Relaxed structures: Pm-3m LuPd(100) on Pa-3 FeS2(100)

5 cells of LuPd(100) on 2 of FeS2(100), with [02-1] along [011]; the film is strained by +0.4% and +0.4% in the plane and −0.3% along its normal. The learned potential PET-MAD placed the film on the substrate, for up to three pairs of terminations. DFT then relaxed up to 6 Å on each side of the interface, with the rest of the substrate held and the rest of the film rigid, and the same atoms of each slab alone.

The interface (36 Fe, 20 Lu, 20 Pd and 72 S atoms), relaxed in r2SCAN+rVV10:
148
Lattice="5.3892 5.3892 0 -5.3892 5.3892 0 0 0 50.4" pbc="T T F"
S -0.646 2.061 7.107
S -2.053 4.755 7.11
S 3.337 4.755 7.11
S -0.646 7.45 7.107
Fe -0.049 0.066 7.827
Fe -2.644 2.758 7.827
Fe 2.745 2.758 7.827
Fe -0.049 5.455 7.827
S 0.63 3.357 8.244
S -3.325 6.05 8.246
S 2.064 6.05 8.246
S 0.63 8.746 8.244
S -0.619 0.629 9.778
S -2.073 3.322 9.779
S 3.316 3.322 9.779
S -0.619 6.018 9.778
Fe -0.005 2.689 10.39
Fe -2.685 5.382 10.391
Fe 2.704 5.382 10.391
Fe -0.005 8.078 10.39
S 0.629 4.759 11.006
S -3.321 7.453 11.006
S 2.068 7.453 11.006
S 0.629 10.148 11.006
S -0.619 2.075 12.45
S -2.075 4.77 12.45
S 3.314 4.77 12.45
S -0.619 7.465 12.45
Fe 0 0 13.069
Fe -2.695 2.695 13.069
Fe 2.695 2.695 13.069
Fe 0 5.389 13.069
S 0.619 3.314 13.688
S -3.314 6.008 13.688
S 2.075 6.008 13.688
S 0.619 8.703 13.688
S -0.619 0.619 15.145
S -2.075 3.314 15.145
S 3.314 3.314 15.145
S -0.619 6.008 15.145
Fe 0 2.695 15.764
Fe -2.695 5.389 15.764
Fe 2.695 5.389 15.764
Fe 0 8.084 15.764
S 2.075 2.075 16.383
S -4.77 4.77 16.383
S 0.619 4.77 16.383
S 2.076 7.465 16.383
S -0.619 2.075 17.839
S -2.075 4.77 17.839
S 3.314 4.77 17.839
S -0.619 7.465 17.839
Fe 0 0 18.458
Fe -2.695 2.695 18.458
Fe 2.695 2.695 18.458
Fe 0 5.389 18.458
S 0.619 3.314 19.077
S -3.314 6.008 19.077
S 2.075 6.008 19.077
S 0.619 8.703 19.077
S -0.619 0.619 20.534
S -2.075 3.314 20.534
S 3.314 3.314 20.534
S -0.619 6.008 20.534
Fe 0 2.695 21.153
Fe -2.695 5.389 21.153
Fe 2.695 5.389 21.153
Fe 0 8.084 21.153
S 2.075 2.075 21.772
S -4.77 4.77 21.772
S 0.619 4.77 21.772
S 2.076 7.465 21.772
S -0.619 2.075 23.228
S -2.075 4.77 23.228
S 3.314 4.77 23.228
S -0.619 7.465 23.228
Fe 0 0 23.847
Fe -2.695 2.695 23.847
Fe 2.695 2.695 23.847
Fe 0 5.389 23.847
S 0.619 3.314 24.466
S -3.314 6.008 24.466
S 2.075 6.008 24.466
S 0.619 8.703 24.466
S -0.619 0.622 25.907
S -2.073 3.317 25.918
S 3.318 3.321 25.924
S -0.62 6.015 25.925
Fe 0.002 2.69 26.546
Fe 2.688 5.385 26.546
Fe -0.005 8.084 26.545
Fe -2.684 5.389 26.551
S -4.761 4.77 27.118
S 0.634 4.776 27.144
S 2.057 7.461 27.137
S 2.077 2.083 27.152
S -0.719 2.019 28.627
S -1.965 4.726 28.655
S 3.373 4.729 28.682
S -0.671 7.439 28.695
Fe -2.666 2.727 29.188
Fe 0.013 5.42 29.223
Fe 5.349 5.393 29.158
Fe 2.668 2.715 29.252
S 0.72 3.448 29.803
S -3.56 6.172 29.78
S 0.799 8.879 29.799
S 1.962 6.155 29.876
Lu -1.125 9.227 31.415
Lu -1.867 5.774 31.527
Lu 0.039 1.597 31.561
Lu 1.13 4.756 31.941
Lu 2.093 7.925 31.874
Pd 2.33 2.584 33.363
Pd -1.11 3.693 33.417
Pd -4.217 4.863 33.397
Pd -0.028 6.971 33.448
Pd 3.417 5.887 33.45
Lu 0.116 1.62 34.989
Lu -2.084 5.87 34.999
Lu -0.99 9.147 34.961
Lu 1.167 4.809 35.087
Lu 2.21 8.035 35.078
Pd 2.237 2.657 36.68
Pd -0.997 3.735 36.68
Pd -4.23 4.813 36.68
Pd 3.314 5.89 36.68
Pd 0.081 6.968 36.68
Lu 0.081 1.579 38.373
Lu 1.159 4.813 38.373
Lu -2.075 5.89 38.373
Lu 2.237 8.046 38.373
Lu -0.997 9.124 38.373
Pd 2.234 2.655 40.044
Pd -1 3.733 40.044
Pd -4.233 4.811 40.044
Pd 3.312 5.889 40.044
Pd 0.078 6.967 40.044
Lu 0.077 1.573 41.803
Lu 1.155 4.807 41.803
Lu -2.079 5.885 41.803
Lu 2.233 8.04 41.803
Lu -1.001 9.118 41.803
Pd 2.23 2.652 43.218
Pd -1.003 3.729 43.218
Pd -4.237 4.807 43.218
Pd 3.308 5.885 43.218
Pd 0.074 6.963 43.218

The strained slab of Pm-3m LuPd(100) alone (20 Lu and 20 Pd atoms), relaxed in r2SCAN+rVV10:
40
Lattice="5.3892 5.3892 0 -5.3892 5.3892 0 0 0 25.6" pbc="T T F"
Lu 0.075 1.635 7.081
Lu 1.153 4.869 7.081
Lu -2.081 5.947 7.081
Lu 2.231 8.102 7.081
Lu -1.003 9.18 7.081
Pd 2.23 2.714 8.549
Pd -1.003 3.792 8.549
Pd -4.237 4.869 8.549
Pd 3.308 5.947 8.549
Pd 0.075 7.025 8.549
Lu 0.074 1.636 10.38
Lu 1.152 4.87 10.38
Lu -2.082 5.948 10.38
Lu 2.23 8.103 10.38
Lu -1.004 9.181 10.38
Pd 2.23 2.714 12.027
Pd -1.004 3.792 12.027
Pd -4.237 4.869 12.027
Pd 3.307 5.947 12.027
Pd 0.074 7.025 12.027
Lu 0.074 1.636 13.72
Lu 1.152 4.869 13.72
Lu -2.082 5.947 13.72
Lu 2.23 8.103 13.72
Lu -1.004 9.181 13.72
Pd 2.227 2.712 15.392
Pd -1.007 3.79 15.392
Pd -4.24 4.868 15.392
Pd 3.305 5.946 15.392
Pd 0.071 7.024 15.392
Lu 0.07 1.63 17.151
Lu 1.148 4.864 17.151
Lu -2.086 5.941 17.151
Lu 2.226 8.097 17.151
Lu -1.008 9.175 17.151
Pd 2.223 2.708 18.566
Pd -1.01 3.786 18.566
Pd -4.244 4.864 18.566
Pd 3.301 5.942 18.566
Pd 0.067 7.02 18.566

The interface (36 Fe, 20 Lu, 20 Pd and 72 S atoms), relaxed in r2SCAN+rVV10:
148
Lattice="5.3892 5.3892 0 -5.3892 5.3892 0 0 0 50.4" pbc="T T F"
S -0.646 2.061 7.246
S -2.053 4.755 7.249
S 3.337 4.755 7.249
S -0.646 7.45 7.246
Fe -0.049 0.066 7.966
Fe -2.644 2.758 7.966
Fe 2.745 2.758 7.966
Fe -0.049 5.455 7.966
S 0.63 3.357 8.383
S -3.325 6.05 8.385
S 2.064 6.05 8.385
S 0.63 8.746 8.383
S -0.619 0.629 9.917
S -2.073 3.322 9.918
S 3.316 3.322 9.918
S -0.619 6.018 9.917
Fe -0.005 2.689 10.529
Fe -2.685 5.382 10.53
Fe 2.704 5.382 10.53
Fe -0.005 8.078 10.529
S 0.629 4.759 11.145
S -3.321 7.453 11.145
S 2.068 7.453 11.145
S 0.629 10.148 11.145
S -0.619 2.075 12.589
S -2.075 4.77 12.589
S 3.314 4.77 12.589
S -0.619 7.465 12.589
Fe 0 0 13.208
Fe -2.695 2.695 13.208
Fe 2.695 2.695 13.208
Fe 0 5.389 13.208
S 0.619 3.314 13.827
S -3.314 6.008 13.827
S 2.075 6.008 13.827
S 0.619 8.703 13.827
S -0.619 0.619 15.284
S -2.075 3.314 15.284
S 3.314 3.314 15.284
S -0.619 6.008 15.284
Fe 0 2.695 15.903
Fe -2.695 5.389 15.903
Fe 2.695 5.389 15.903
Fe 0 8.084 15.903
S 2.075 2.075 16.522
S -4.77 4.77 16.522
S 0.619 4.77 16.522
S 2.076 7.465 16.522
S -0.619 2.075 17.978
S -2.075 4.77 17.978
S 3.314 4.77 17.978
S -0.619 7.465 17.978
Fe 0 0 18.597
Fe -2.695 2.695 18.597
Fe 2.695 2.695 18.597
Fe 0 5.389 18.597
S 0.619 3.314 19.217
S -3.314 6.008 19.217
S 2.075 6.008 19.217
S 0.619 8.703 19.217
S -0.619 0.619 20.673
S -2.075 3.314 20.673
S 3.314 3.314 20.673
S -0.619 6.008 20.673
Fe 0 2.695 21.292
Fe -2.695 5.389 21.292
Fe 2.695 5.389 21.292
Fe 0 8.084 21.292
S 2.075 2.075 21.911
S -4.77 4.77 21.911
S 0.619 4.77 21.911
S 2.076 7.465 21.911
S -0.619 2.075 23.368
S -2.075 4.77 23.368
S 3.314 4.77 23.368
S -0.619 7.465 23.368
Fe 0 0 23.987
Fe -2.695 2.695 23.987
Fe 2.695 2.695 23.987
Fe 0 5.389 23.987
S 0.619 3.314 24.606
S -3.314 6.008 24.606
S 2.075 6.008 24.606
S 0.619 8.703 24.606
S 3.313 3.314 26.048
S -2.076 3.314 26.057
S -0.628 6.007 26.056
S 4.761 6.007 26.052
Fe -0.006 2.685 26.682
Fe -2.697 5.38 26.677
Fe 2.691 5.382 26.682
Fe -0.008 8.075 26.682
S 2.062 2.069 27.279
S 0.618 4.766 27.301
S 2.063 7.458 27.296
S 0.615 10.15 27.293
S -0.658 2.026 28.775
S -2.05 4.726 28.788
S 3.322 4.72 28.775
S -0.667 7.425 28.773
Fe 2.65 2.651 29.294
Fe 0.016 5.355 29.331
Fe 2.678 8.048 29.317
Fe 0.004 10.74 29.304
S -3.393 6.061 29.888
S 2.012 6.051 29.947
S 0.668 8.743 29.945
S 0.67 3.361 29.954
Pd -1.004 3.923 31.692
Pd 3.525 6.092 31.823
Pd 0.157 7.258 31.849
Pd 2.548 2.896 31.888
Pd -3.989 5.001 31.924
Lu 0.272 1.837 33.124
Lu 1.295 5.021 33.066
Lu -1.9 6.084 33.225
Lu 2.401 8.191 33.223
Lu -0.82 9.372 33.277
Pd -0.809 3.938 34.846
Pd 2.373 2.877 34.885
Pd -4.05 5.022 34.88
Pd 3.484 6.101 34.863
Pd 0.255 7.13 34.875
Lu 0.253 1.78 36.524
Lu 1.331 5.014 36.524
Lu -1.902 6.092 36.524
Lu 2.409 8.248 36.524
Lu -0.824 9.325 36.524
Pd 2.409 2.858 38.218
Pd -0.824 3.936 38.218
Pd -4.058 5.014 38.218
Pd 3.487 6.092 38.218
Pd 0.253 7.17 38.218
Lu 0.254 1.782 39.881
Lu 1.332 5.016 39.881
Lu -1.901 6.094 39.881
Lu 2.41 8.249 39.881
Lu -0.824 9.327 39.881
Pd 2.41 2.857 41.669
Pd -0.824 3.935 41.669
Pd -4.057 5.013 41.669
Pd 3.488 6.09 41.669
Pd 0.254 7.168 41.669
Lu 0.257 1.781 43.206
Lu 1.334 5.015 43.206
Lu -1.899 6.093 43.206
Lu 2.412 8.248 43.206
Lu -0.821 9.326 43.206

The strained slab of Pm-3m LuPd(100) alone (20 Lu and 20 Pd atoms), relaxed in r2SCAN+rVV10:
40
Lattice="5.3892 5.3892 0 -5.3892 5.3892 0 0 0 25.6" pbc="T T F"
Pd 2.305 2.823 7.14
Pd -0.927 3.901 7.14
Pd -4.16 4.977 7.139
Pd 3.382 6.054 7.139
Pd 0.151 7.131 7.139
Lu 0.151 1.744 8.5
Lu 1.229 4.977 8.503
Lu -2.005 6.055 8.501
Lu 2.306 8.211 8.501
Lu -0.927 9.288 8.499
Pd 2.307 2.821 10.22
Pd -0.927 3.899 10.22
Pd -4.161 4.977 10.219
Pd 3.386 6.056 10.22
Pd 0.15 7.134 10.22
Lu 0.152 1.744 11.882
Lu 1.23 4.977 11.882
Lu -2.004 6.055 11.882
Lu 2.308 8.211 11.882
Lu -0.926 9.288 11.882
Pd 2.308 2.821 13.575
Pd -0.926 3.899 13.575
Pd -4.159 4.977 13.575
Pd 3.386 6.055 13.575
Pd 0.152 7.133 13.575
Lu 0.153 1.745 15.238
Lu 1.231 4.979 15.238
Lu -2.003 6.057 15.238
Lu 2.308 8.212 15.238
Lu -0.925 9.29 15.238
Pd 2.308 2.82 17.026
Pd -0.925 3.898 17.026
Pd -4.159 4.976 17.026
Pd 3.386 6.053 17.026
Pd 0.153 7.131 17.026
Lu 0.155 1.744 18.563
Lu 1.233 4.978 18.563
Lu -2.001 6.056 18.563
Lu 2.311 8.211 18.563
Lu -0.923 9.289 18.563
